Relaxed structures: GaAs0.625Sb0.375/AlAs0.625Sb0.375 on InP(110)

Each layer is strained to the substrate's lattice, and an alloy is one quasirandom cell.

A superlattice of the two layers (Al32As40Ga32Sb24), relaxed in r2SCAN:
128
Lattice="8.3226 0 0 0 11.77 0 0 0 32.8904" pbc="T T T"
Ga 0.089 0.098 1.028
Ga 4.056 0.052 1.024
As 2.056 4.364 1.021
As 6.273 4.365 1.017
Ga 4.162 5.677 1.02
Ga 0.013 5.828 1.023
Sb 6.268 10.347 1.021
As 2.037 10.366 1.02
As 0.025 1.536 3.043
As 4.131 1.527 3.042
Ga 6.252 2.877 2.973
As 0.046 7.31 3.041
Sb 4.132 7.314 3.039
Ga 1.991 8.854 2.965
Ga 2.063 2.957 3.066
Ga 6.349 8.735 3.073
Ga 4.159 0.147 5.125
Ga 0.002 0.201 5.125
As 2.04 4.361 5.125
Sb 6.26 4.383 5.123
Ga 4.035 5.774 5.123
Ga 0.105 5.922 5.123
Sb 2.046 10.359 5.123
Sb 6.278 10.35 5.125
As 0.026 1.533 7.208
As 4.133 1.525 7.206
Ga 2.065 2.956 7.184
As 0.047 7.31 7.203
Sb 4.133 7.314 7.206
Ga 6.35 8.732 7.174
Ga 6.254 2.874 7.271
Ga 1.992 8.852 7.279
Ga 4.059 0.048 9.223
Ga 0.091 0.092 9.223
As 2.059 4.368 9.223
As 6.275 4.365 9.223
Ga 4.165 5.675 9.223
Ga 0.015 5.83 9.223
Sb 6.27 10.34 9.223
As 2.041 10.362 9.222
As 0.027 1.534 11.237
As 4.133 1.525 11.24
Ga 6.255 2.874 11.175
As 0.047 7.31 11.242
Sb 4.133 7.314 11.239
Ga 1.992 8.852 11.166
Ga 2.065 2.956 11.262
Ga 6.35 8.732 11.272
Ga 4.16 0.147 13.32
Ga 0.002 0.199 13.317
As 2.041 4.364 13.321
Sb 6.261 4.385 13.323
Ga 4.036 5.778 13.324
Ga 0.106 5.925 13.324
Sb 6.279 10.349 13.323
Sb 2.047 10.359 13.322
As 0.027 1.529 15.402
As 4.13 1.524 15.404
Ga 2.063 2.956 15.376
As 0.046 7.306 15.411
Sb 4.134 7.314 15.414
Ga 6.35 8.734 15.376
Ga 6.255 2.874 15.47
Ga 1.992 8.852 15.478
Al 0.1 0.101 17.424
Al 4.047 0.061 17.428
As 2.049 4.362 17.429
As 6.284 4.363 17.432
Al 4.163 5.65 17.433
Al 0.015 5.825 17.429
Sb 6.265 10.349 17.429
As 2.042 10.365 17.43
As 0.031 1.534 19.447
Al 6.255 2.862 19.378
Al 1.979 8.853 19.371
As 4.126 1.534 19.451
Al 2.061 2.959 19.476
As 0.051 7.293 19.456
Sb 4.129 7.314 19.453
Al 6.361 8.728 19.487
Al 0.006 0.222 21.549
Al 4.154 0.176 21.55
As 2.028 4.345 21.549
Sb 6.271 4.371 21.549
Sb 2.049 10.357 21.549
Sb 6.274 10.361 21.549
Al 4.027 5.758 21.55
Al 0.113 5.927 21.551
As 0.03 1.538 23.648
As 4.126 1.536 23.647
Al 2.061 2.961 23.622
As 0.049 7.295 23.646
Sb 4.129 7.313 23.648
Al 6.359 8.732 23.613
Al 6.255 2.865 23.72
Al 1.979 8.855 23.728
Al 0.1 0.108 25.672
Al 4.046 0.067 25.671
As 2.048 4.359 25.672
As 6.284 4.362 25.671
Al 4.162 5.653 25.672
Al 0.014 5.824 25.671
As 2.041 10.369 25.672
Sb 6.265 10.358 25.672
Al 6.254 2.864 27.622
Al 1.978 8.854 27.615
As 0.03 1.537 27.695
As 4.125 1.536 27.695
Al 2.061 2.96 27.721
As 0.049 7.294 27.697
Sb 4.129 7.313 27.697
Al 6.359 8.731 27.73
Al 0.006 0.224 29.797
Al 4.154 0.177 29.794
As 2.027 4.342 29.794
Sb 6.27 4.369 29.794
Al 4.026 5.754 29.792
Al 0.113 5.924 29.791
Sb 2.049 10.356 29.794
Sb 6.273 10.362 29.792
As 0.028 1.54 31.897
As 4.127 1.535 31.892
Al 2.062 2.958 31.87
As 0.05 7.296 31.882
Sb 4.128 7.313 31.885
Al 6.36 8.727 31.85
Al 6.253 2.863 31.966
Al 1.978 8.853 31.972
